Relaxed structures: P-43m Cu3NbS4(110) on Fd-3m Si(110)

3 cells of Cu3NbS4(110) on 6 of Si(110), with [1-1-1] along [1-1-1]; the film is strained by −0.3% and −0.3% in the plane and +0.4% along its normal. The learned potential PET-MAD placed the film on the substrate, for up to three pairs of terminations. DFT then relaxed up to 6 Å on each side of the interface, with the rest of the substrate held and the rest of the film rigid, and the same atoms of each slab alone.

The interface (45 Cu, 12 H, 15 Nb, 60 S and 144 Si atoms), relaxed in r2SCAN+rVV10:
276
Lattice="7.6806 5.431 0 -7.6806 10.862 0 0 0 56" pbc="T T F"
H 0.008 2.223 6.614
H -1.909 4.58 6.614
H 1.932 4.58 6.614
H 5.772 4.58 6.614
H -3.832 7.654 6.614
H 0.008 7.654 6.614
H 3.848 7.654 6.614
H -5.749 10.012 6.614
H -1.909 10.011 6.614
H 1.932 10.011 6.614
H -3.832 13.085 6.614
H 0.008 13.085 6.614
Si 0.008 1.355 7.831
Si -1.913 5.451 7.83
Si 1.927 5.451 7.83
Si 5.768 5.451 7.83
Si -3.832 6.786 7.831
Si 0.008 6.786 7.831
Si 3.849 6.786 7.831
Si -5.753 10.882 7.83
Si -1.913 10.882 7.83
Si 1.928 10.882 7.83
Si -3.832 12.217 7.831
Si 0.008 12.217 7.831
Si 0.006 2.723 9.73
Si 3.846 2.723 9.73
Si -1.913 4.077 9.729
Si 1.927 4.077 9.729
Si 5.767 4.077 9.729
Si -3.834 8.154 9.73
Si 0.006 8.154 9.73
Si 3.846 8.154 9.73
Si -5.754 9.508 9.729
Si -1.914 9.508 9.729
Si 1.927 9.508 9.729
Si 0.006 13.585 9.73
Si 0.004 1.359 11.643
Si -1.918 5.435 11.644
Si 1.922 5.435 11.644
Si 5.763 5.435 11.644
Si -3.836 6.79 11.643
Si 0.004 6.79 11.643
Si 3.844 6.79 11.643
Si -5.758 10.866 11.644
Si -1.918 10.866 11.644
Si 1.922 10.866 11.644
Si -3.836 12.221 11.643
Si 0.004 12.221 11.643
Si 0 2.716 13.557
Si 3.84 2.716 13.557
Si -1.92 4.073 13.557
Si 1.92 4.073 13.557
Si 5.76 4.073 13.557
Si -3.84 8.147 13.557
Si 0 8.146 13.557
Si 3.84 8.146 13.557
Si -5.76 9.504 13.557
Si -1.92 9.504 13.557
Si 1.92 9.504 13.557
Si 0 13.578 13.557
Si 0 1.358 15.478
Si -1.92 5.431 15.478
Si 1.92 5.431 15.478
Si 5.76 5.431 15.478
Si -3.84 6.789 15.478
Si 0 6.789 15.478
Si 3.84 6.789 15.478
Si -5.76 10.862 15.478
Si -1.92 10.862 15.478
Si 1.92 10.862 15.478
Si -3.84 12.22 15.478
Si 0 12.22 15.478
Si 0 2.716 17.398
Si 3.84 2.715 17.398
Si -1.92 4.073 17.398
Si 1.92 4.073 17.398
Si 5.76 4.073 17.398
Si -3.84 8.147 17.398
Si 0 8.146 17.398
Si 3.84 8.146 17.398
Si -5.76 9.504 17.398
Si -1.92 9.504 17.398
Si 1.92 9.504 17.398
Si 0 13.578 17.398
Si 0 1.358 19.318
Si -1.92 5.431 19.318
Si 1.92 5.431 19.318
Si 5.76 5.431 19.318
Si -3.84 6.789 19.318
Si 0 6.789 19.318
Si 3.84 6.789 19.318
Si -5.76 10.862 19.318
Si -1.92 10.862 19.318
Si 1.92 10.862 19.318
Si -3.84 12.22 19.318
Si 0 12.22 19.318
Si 0 2.716 21.238
Si 3.84 2.715 21.238
Si -1.92 4.073 21.238
Si 1.92 4.073 21.238
Si 5.76 4.073 21.238
Si -3.84 8.147 21.238
Si 0 8.146 21.238
Si 3.84 8.146 21.238
Si -5.76 9.504 21.238
Si -1.92 9.504 21.238
Si 1.92 9.504 21.238
Si 0 13.578 21.238
Si 0 1.358 23.158
Si -1.92 5.431 23.158
Si 1.92 5.431 23.158
Si 5.76 5.431 23.158
Si -3.84 6.789 23.158
Si 0 6.789 23.158
Si 3.84 6.789 23.158
Si -5.76 10.862 23.158
Si -1.92 10.862 23.158
Si 1.92 10.862 23.158
Si -3.84 12.22 23.158
Si 0 12.22 23.158
Si -1.897 4.018 25
Si 1.943 4.012 25.031
Si -0.063 8.238 25.008
Si 0.025 2.664 25.108
Si 3.842 8.139 25.072
Si -3.889 8.176 25.09
Si 1.907 9.488 25.072
Si -3.802 13.541 25.105
Si 0.03 13.561 25.105
Si -1.895 14.917 25.082
Si -5.774 9.571 25.159
Si -1.982 9.585 25.152
Si -1.926 5.485 26.785
Si 1.882 5.542 26.784
Si -0.025 6.85 26.843
Si -3.92 6.62 26.901
Si 5.785 5.35 27.036
Si 3.873 6.764 26.967
Si 0.01 1.339 27.072
Si 1.86 10.717 27.094
Si 0.002 12.224 27.071
Si -3.838 12.319 27.14
Si -5.726 10.871 27.188
Si -1.927 10.865 27.187
Si -3.842 8.355 28.366
Si -2.009 4.029 28.544
Si 1.67 4.341 28.725
Si 2.069 8.936 28.705
Si 3.738 3.166 28.886
Si 0.055 13.704 28.928
Si -0.117 2.801 28.954
Si 0.08 7.774 28.998
Si -1.841 9.275 28.993
Si 4.106 7.829 29.085
Si 5.816 4.378 29.23
Si -5.647 9.567 29.211
Cu 6.008 6.614 30.203
S 0.109 11.834 30.25
Cu 0.298 5.783 30.257
S -2 5.271 30.355
S -4.916 12.642 30.353
Cu -3.641 9.164 30.612
Nb -0.895 3.634 31.869
Nb 1.63 11.206 31.941
S 2.336 9.018 31.963
Cu -3.479 4.931 32.104
S -4.208 7.159 32.062
S -0.409 1.357 32.164
Cu 1.561 2.545 32.218
S 1.108 4.809 32.158
Nb -3.48 12.7 32.153
S -1.67 14.093 32.243
S -2.773 10.495 32.298
Cu -0.937 11.934 32.291
S -2.139 4.197 33.803
Cu -0.222 5.462 33.947
Cu 1.11 9.212 33.927
S 2.915 2.31 34.042
Cu 6.104 7.411 34
S -0.831 7.79 34.012
S 0.487 11.437 33.968
Cu 2.301 12.821 34.004
Cu 4.753 3.725 34.066
S 4.203 6 34.063
S -6.028 9.639 34.064
Cu -4.123 10.981 34.074
S -0.301 1.462 35.933
S 0.994 5.139 35.934
Nb 5.495 5.554 35.933
Cu 2.932 6.457 35.937
S -4.126 6.949 35.934
Nb 0.375 7.365 35.933
Cu -2.189 8.267 35.937
S 2.259 8.703 35.933
Nb -4.746 9.175 35.933
S -2.862 10.514 35.933
S -1.566 14.19 35.934
Cu 0.371 15.508 35.937
S 4.243 5.999 37.823
S -0.878 7.809 37.823
S -5.998 9.619 37.823
S 2.962 2.377 37.91
Cu 4.858 3.743 37.866
S -2.158 4.188 37.91
Cu -0.262 5.553 37.866
Cu 6.139 7.363 37.866
Cu 1.019 9.173 37.866
Cu -4.102 10.984 37.866
S 0.402 11.429 37.91
Cu 2.298 12.795 37.866
S -0.286 1.518 39.8
Cu 1.651 2.836 39.803
Nb -0.906 3.744 39.799
S 0.979 5.083 39.799
S -4.142 6.893 39.799
S 2.274 8.759 39.8
Cu 4.212 10.077 39.803
S -2.846 10.57 39.8
Nb 1.655 10.986 39.799
Cu -0.909 11.888 39.803
Nb -3.466 12.796 39.799
S -1.582 14.134 39.799
S 2.963 2.378 41.689
Cu 4.859 3.742 41.732
S -2.158 4.188 41.689
Cu -0.261 5.553 41.732
Cu 6.138 7.364 41.733
Cu 1.018 9.174 41.733
Cu -4.103 10.984 41.733
S 0.402 11.43 41.689
Cu 2.299 12.794 41.732
S 4.242 5.998 41.776
S -0.878 7.808 41.776
S -5.998 9.619 41.776
S -0.301 1.462 43.666
S 0.994 5.139 43.667
Nb 5.495 5.554 43.665
Cu 2.932 6.457 43.669
S -4.126 6.949 43.667
Nb 0.375 7.365 43.665
Cu -2.189 8.267 43.669
S 2.259 8.703 43.666
Nb -4.746 9.175 43.665
S -2.862 10.514 43.666
S -1.566 14.19 43.667
Cu 0.371 15.508 43.669
S 4.234 5.998 45.547
S -0.886 7.809 45.547
S -6.007 9.619 45.547
Cu 4.791 3.714 45.556
Cu -0.33 5.524 45.556
Cu 6.189 7.338 45.627
Cu 1.068 9.148 45.627
Cu -4.052 10.958 45.627
Cu 2.231 12.766 45.556
S 2.957 2.328 45.675
S -2.164 4.138 45.675
S 0.396 11.38 45.675
S 0.992 5.145 47.408
S -4.128 6.955 47.408
S -1.568 14.197 47.408
S -0.233 1.572 47.535
Cu 1.669 2.917 47.506
S 2.327 8.813 47.535
Cu 4.229 10.159 47.506
S -2.793 10.624 47.535
Cu -0.892 11.969 47.506
Nb -0.92 3.744 47.593
Nb 1.64 10.986 47.593
Nb -3.481 12.796 47.593
Cu 4.698 4.033 48.964
Cu -0.422 5.843 48.964
Cu 2.138 13.085 48.964
S 2.967 2.744 49.416
S -2.153 4.555 49.416
S 0.407 11.796 49.416

The strained slab of P-43m Cu3NbS4(110) alone (45 Cu, 15 Nb and 60 S atoms), relaxed in r2SCAN+rVV10:
120
Lattice="7.6806 5.431 0 -7.6806 10.862 0 0 0 33.6" pbc="T T F"
S 2.959 2.715 7.185
S -2.16 4.526 7.185
S 0.399 11.769 7.185
Cu 4.713 3.978 7.589
Cu -0.406 5.788 7.59
Cu 2.153 13.031 7.591
Nb -0.937 3.728 9.017
Nb 1.624 10.97 9.017
Nb -3.497 12.779 9.017
S -0.237 1.551 9.064
Cu 1.656 2.912 9.104
S 2.324 8.793 9.063
Cu 4.216 10.154 9.103
S -2.796 10.603 9.064
Cu -0.905 11.964 9.103
S 0.971 5.136 9.188
S -4.149 6.946 9.188
S -1.589 14.188 9.187
S 2.942 2.318 10.943
S -2.179 4.128 10.942
S 0.382 11.37 10.942
Cu 4.782 3.691 11.042
Cu -0.339 5.501 11.042
S 4.226 5.981 11.049
Cu 6.18 7.327 10.97
S -0.895 7.791 11.049
Cu 1.06 9.137 10.97
S -6.015 9.602 11.049
Cu -4.06 10.948 10.97
Cu 2.222 12.742 11.042
S -0.31 1.445 12.934
S 0.985 5.122 12.935
Nb 5.486 5.538 12.934
Cu 2.923 6.44 12.938
S -4.135 6.933 12.935
Nb 0.366 7.348 12.934
Cu -2.198 8.25 12.938
S 2.25 8.687 12.934
Nb -4.755 9.159 12.934
S -2.87 10.497 12.934
S -1.575 14.174 12.935
Cu 0.363 15.492 12.938
S 4.234 5.982 14.824
S -0.887 7.793 14.824
S -6.007 9.603 14.824
S 2.954 2.361 14.911
Cu 4.849 3.727 14.867
S -2.167 4.171 14.911
Cu -0.271 5.537 14.867
Cu 6.13 7.346 14.867
Cu 1.01 9.157 14.867
Cu -4.111 10.967 14.867
S 0.393 11.412 14.911
Cu 2.289 12.778 14.867
S -0.295 1.502 16.802
Cu 1.643 2.819 16.804
Nb -0.914 3.728 16.8
S 0.97 5.066 16.8
S -4.15 6.876 16.8
S 2.265 8.743 16.802
Cu 4.203 10.061 16.804
S -2.855 10.553 16.802
Nb 1.646 10.969 16.8
Cu -0.917 11.871 16.804
Nb -3.474 12.779 16.8
S -1.59 14.118 16.8
S 2.954 2.362 18.69
Cu 4.85 3.726 18.733
S -2.167 4.172 18.69
Cu -0.27 5.536 18.733
Cu 6.13 7.347 18.734
Cu 1.009 9.158 18.734
Cu -4.111 10.968 18.734
S 0.394 11.413 18.69
Cu 2.29 12.777 18.733
S 4.234 5.981 18.777
S -0.887 7.792 18.777
S -6.007 9.602 18.777
S -0.31 1.445 20.667
S 0.985 5.122 20.668
Nb 5.486 5.538 20.666
Cu 2.923 6.44 20.67
S -4.135 6.933 20.668
Nb 0.366 7.348 20.666
Cu -2.198 8.25 20.67
S 2.25 8.687 20.667
Nb -4.755 9.159 20.666
S -2.87 10.497 20.667
S -1.575 14.174 20.668
Cu 0.363 15.492 20.67
S 4.225 5.982 22.548
S -0.895 7.792 22.548
S -6.016 9.602 22.548
Cu 4.782 3.697 22.557
Cu -0.338 5.508 22.557
Cu 6.18 7.321 22.628
Cu 1.06 9.131 22.628
Cu -4.061 10.942 22.628
Cu 2.222 12.749 22.557
S 2.948 2.311 22.676
S -2.172 4.122 22.676
S 0.388 11.363 22.676
S 0.983 5.129 24.409
S -4.137 6.939 24.409
S -1.577 14.18 24.409
S -0.242 1.556 24.536
Cu 1.66 2.901 24.507
S 2.319 8.797 24.536
Cu 4.22 10.142 24.507
S -2.802 10.607 24.536
Cu -0.9 11.952 24.507
Nb -0.929 3.728 24.593
Nb 1.631 10.969 24.593
Nb -3.489 12.779 24.593
Cu 4.689 4.017 25.965
Cu -0.431 5.827 25.965
Cu 2.129 13.068 25.965
S 2.958 2.728 26.417
S -2.162 4.538 26.417
S 0.398 11.78 26.417
